Relaxed structures: P4/nmm PrSF(001) on I-42d CuInSe2(110)

6 cells of PrSF(001) on 2 of CuInSe2(110), with [100] along [1-10]; the film is strained by +3.0% and −2.5% in the plane and −0.1% along its normal. The learned potential PET-MAD placed the film on the substrate, for up to three pairs of terminations. DFT then relaxed up to 6 Å on each side of the interface, with the rest of the substrate held and the rest of the film rigid, and the same atoms of each slab alone.

The interface (22 Cu, 36 F, 22 In, 36 Pr, 36 S and 44 Se atoms), relaxed in r2SCAN+rVV10:
196
Lattice="4.7131 6.689 0 -9.4933 6.689 0 0 0 56" pbc="T T F"
Se -6.941 7.616 7.022
Se 0.162 7.616 7.022
Se -2.388 4.078 7.189
Se -4.778 10.767 7.189
In -9.012 6.515 7.893
In -1.908 6.515 7.893
Cu -6.826 9.763 7.91
Cu 0.277 9.763 7.91
Cu -6.184 6.815 9.131
Cu 0.919 6.815 9.131
Se -5.91 4.343 9.234
Se 1.193 4.343 9.234
In -1.187 3.265 9.336
In -3.577 9.954 9.336
Se -3.761 7.378 9.466
Se 3.342 7.378 9.466
Se -7.209 7.451 11.235
Se -0.106 7.451 11.235
Cu -2.399 6.683 11.342
Cu 4.705 6.683 11.342
In -4.744 3.377 11.358
In 2.359 3.377 11.358
Se -2.302 4.273 11.492
Se -4.692 10.962 11.492
Se -1.115 0.937 13.283
Se -3.506 7.626 13.283
Cu -1.195 3.345 13.406
In -5.942 6.689 13.406
In 1.161 6.689 13.406
Cu -3.585 10.034 13.406
Se 1.099 4.08 13.53
Se -1.291 10.769 13.53
Se -2.453 4.08 15.329
Se -4.843 10.769 15.329
In 0 0 15.452
Cu -4.747 3.344 15.452
Cu 2.357 3.344 15.452
In -2.39 6.689 15.452
Se -7.057 7.626 15.576
Se 0.046 7.626 15.576
Se -5.862 4.282 17.374
Se 1.241 4.282 17.374
In -1.195 3.345 17.498
Cu -5.942 6.689 17.498
Cu 1.161 6.689 17.498
In -3.585 10.034 17.498
Se -3.648 7.424 17.621
Se 3.455 7.424 17.621
Se -7.199 7.424 19.42
Se -0.096 7.424 19.42
Cu 0 0 19.543
In -4.747 3.344 19.543
In 2.357 3.344 19.543
Cu -2.39 6.689 19.543
Se -2.31 4.282 19.667
Se -4.701 10.971 19.667
Se -1.115 0.937 21.465
Se -3.506 7.626 21.465
Cu -1.195 3.345 21.589
In -5.942 6.689 21.589
In 1.161 6.689 21.589
Cu -3.585 10.034 21.589
Se 1.099 4.08 21.713
Se -1.291 10.769 21.713
Se -4.976 10.862 23.414
Cu 0.088 9.922 23.521
Se -2.357 4.013 23.569
In -2.312 6.626 23.591
In -0.09 0.083 23.734
Se -7.156 7.738 23.682
Cu 2.232 3.464 23.772
Se 0.129 7.55 23.826
Se -5.882 4.368 25.22
In -3.5 9.992 25.339
Cu -5.935 6.749 25.442
Se -3.674 7.451 25.631
Se 1.229 4.334 25.794
In -1.219 3.365 25.87
Cu 1.142 6.776 25.946
Se 3.473 7.436 26.053
In -6.749 9.644 27.426
In -0.26 10.128 27.422
Se -6.859 7.124 27.603
Se -4.45 10.825 27.595
Se -2.676 4.583 27.68
Cu -9.21 6.591 27.711
Se -0.333 7.611 27.682
Cu -2.641 7.03 27.79
S -5.893 4.153 29.747
S -3.575 7.536 29.802
S -6.828 9.834 30.007
S -4.485 13.159 30.036
S -2.652 1.907 30.071
S -0.29 5.192 30.063
Pr -6.325 6.967 30.686
Pr -0.753 7.998 30.698
Pr -3.963 10.299 30.731
Pr -3.078 4.706 30.768
Pr -0.026 2.496 31.007
Pr 2.354 5.888 30.992
F -7.457 5.254 32.325
F -4.746 5.836 32.281
F -5.122 8.627 32.339
F -2.367 9.201 32.288
F -4.355 3.084 32.384
F -1.992 6.409 32.387
F -7.837 8.045 32.395
F -5.503 11.373 32.4
F -1.152 0.814 32.544
F -1.596 3.641 32.475
F 1.226 4.152 32.521
F 0.747 6.984 32.451
Pr -5.902 4.164 33.947
Pr -3.549 7.513 33.943
Pr -2.77 1.955 34.007
Pr -0.396 5.295 34.008
Pr -9.045 6.38 34.006
Pr -6.694 9.727 34.014
S 0.02 2.495 34.828
S -3.145 4.724 34.828
S 2.376 5.839 34.828
S -6.309 6.954 34.828
S -0.788 8.069 34.828
S -3.952 10.299 34.828
S -2.741 1.937 36.905
S -5.905 4.167 36.905
S -0.384 5.282 36.905
S -9.07 6.396 36.905
S -3.549 7.511 36.905
S -6.713 9.741 36.905
Pr 0.019 2.494 37.743
Pr -3.146 4.724 37.743
Pr 2.375 5.839 37.743
Pr -6.31 6.954 37.743
Pr -0.789 8.069 37.743
Pr -3.954 10.298 37.743
F -1.159 0.822 39.334
F -4.323 3.052 39.334
F -1.563 3.61 39.32
F 1.198 4.167 39.334
F -7.488 5.282 39.334
F -4.728 5.84 39.32
F -1.967 6.396 39.334
F 0.793 6.954 39.32
F -7.892 8.069 39.32
F -5.131 8.626 39.334
F -2.371 9.184 39.32
F -5.535 11.414 39.32
Pr -2.741 1.938 40.909
Pr -5.905 4.168 40.909
Pr -0.384 5.282 40.909
Pr -9.07 6.397 40.909
Pr -3.549 7.512 40.909
Pr -6.713 9.742 40.909
S 0.02 2.495 41.746
S -3.145 4.724 41.746
S 2.376 5.839 41.746
S -6.309 6.954 41.746
S -0.788 8.069 41.746
S -3.952 10.299 41.746
S -2.741 1.937 43.824
S -5.905 4.167 43.824
S -0.384 5.282 43.824
S -9.07 6.396 43.824
S -3.549 7.511 43.824
S -6.713 9.741 43.824
Pr 0.017 2.492 44.681
Pr -3.148 4.722 44.681
Pr 2.373 5.836 44.681
Pr -6.312 6.951 44.681
Pr -0.791 8.066 44.681
Pr -3.956 10.296 44.681
F -1.153 0.826 46.328
F -4.317 3.056 46.328
F -1.559 3.609 46.293
F 1.204 4.171 46.328
F -7.482 5.286 46.328
F -4.724 5.839 46.293
F -1.961 6.401 46.328
F 0.797 6.954 46.293
F -7.888 8.069 46.293
F -5.125 8.63 46.328
F -2.367 9.184 46.293
F -5.532 11.413 46.293
Pr -2.736 1.942 47.954
Pr -5.901 4.171 47.954
Pr -0.38 5.286 47.954
Pr -9.065 6.401 47.954
Pr -3.544 7.516 47.954
Pr -6.709 9.746 47.954
S 0.024 2.503 48.875
S -3.14 4.732 48.875
S 2.381 5.847 48.875
S -6.305 6.962 48.875
S -0.784 8.077 48.875
S -3.948 10.307 48.875

The strained slab of P4/nmm PrSF(001) alone (36 F, 36 Pr and 36 S atoms), relaxed in r2SCAN+rVV10:
108
Lattice="4.7131 6.689 0 -9.4933 6.689 0 0 0 33.6" pbc="T T F"
S -2.743 1.942 7.364
S -5.907 4.171 7.364
S -0.386 5.286 7.364
S -9.072 6.401 7.364
S -3.551 7.516 7.364
S -6.715 9.745 7.364
Pr 0.018 2.499 8.288
Pr -3.147 4.729 8.289
Pr 2.374 5.843 8.288
Pr -6.311 6.958 8.288
Pr -0.79 8.073 8.288
Pr -3.955 10.303 8.289
F -1.159 0.826 9.9
F -4.324 3.056 9.9
F -1.564 3.614 9.86
F 1.197 4.17 9.9
F -7.488 5.285 9.9
F -4.729 5.843 9.86
F -1.967 6.4 9.9
F 0.792 6.958 9.86
F -7.893 8.073 9.86
F -5.132 8.63 9.9
F -2.372 9.188 9.86
F -5.537 11.418 9.86
Pr -2.742 1.941 11.461
Pr -5.906 4.17 11.461
Pr -0.385 5.285 11.461
Pr -9.07 6.4 11.461
Pr -3.549 7.515 11.461
Pr -6.714 9.745 11.461
S 0.019 2.498 12.304
S -3.145 4.728 12.304
S 2.376 5.843 12.304
S -6.31 6.957 12.304
S -0.789 8.072 12.304
S -3.953 10.302 12.304
S -2.742 1.94 14.381
S -5.906 4.17 14.381
S -0.385 5.285 14.381
S -9.071 6.4 14.381
S -3.55 7.514 14.381
S -6.714 9.744 14.381
Pr 0.018 2.498 15.219
Pr -3.147 4.727 15.219
Pr 2.374 5.842 15.219
Pr -6.311 6.957 15.219
Pr -0.79 8.072 15.219
Pr -3.954 10.301 15.219
F -1.16 0.825 16.81
F -4.324 3.055 16.81
F -1.564 3.613 16.796
F 1.197 4.17 16.81
F -7.488 5.285 16.81
F -4.729 5.843 16.796
F -1.967 6.4 16.81
F 0.792 6.958 16.796
F -7.893 8.072 16.796
F -5.132 8.629 16.81
F -2.372 9.187 16.796
F -5.536 11.417 16.796
Pr -2.742 1.941 18.385
Pr -5.906 4.171 18.385
Pr -0.385 5.286 18.385
Pr -9.071 6.401 18.385
Pr -3.55 7.515 18.385
Pr -6.714 9.745 18.385
S 0.019 2.498 19.222
S -3.145 4.728 19.222
S 2.376 5.843 19.222
S -6.31 6.957 19.222
S -0.789 8.072 19.222
S -3.953 10.302 19.222
S -2.742 1.94 21.299
S -5.906 4.17 21.299
S -0.385 5.285 21.299
S -9.071 6.4 21.299
S -3.55 7.514 21.299
S -6.714 9.744 21.299
Pr 0.016 2.495 22.156
Pr -3.149 4.725 22.156
Pr 2.372 5.84 22.156
Pr -6.313 6.955 22.156
Pr -0.792 8.069 22.156
Pr -3.957 10.299 22.156
F -1.154 0.83 23.804
F -4.318 3.059 23.804
F -1.56 3.612 23.769
F 1.203 4.174 23.804
F -7.482 5.289 23.804
F -4.725 5.842 23.769
F -1.961 6.404 23.804
F 0.796 6.957 23.769
F -7.889 8.072 23.769
F -5.126 8.633 23.804
F -2.368 9.187 23.769
F -5.533 11.416 23.769
Pr -2.737 1.945 25.43
Pr -5.902 4.175 25.43
Pr -0.381 5.289 25.43
Pr -9.066 6.404 25.43
Pr -3.545 7.519 25.43
Pr -6.71 9.749 25.43
S 0.023 2.506 26.351
S -3.141 4.736 26.351
S 2.38 5.85 26.351
S -6.306 6.965 26.351
S -0.785 8.08 26.351
S -3.949 10.31 26.351
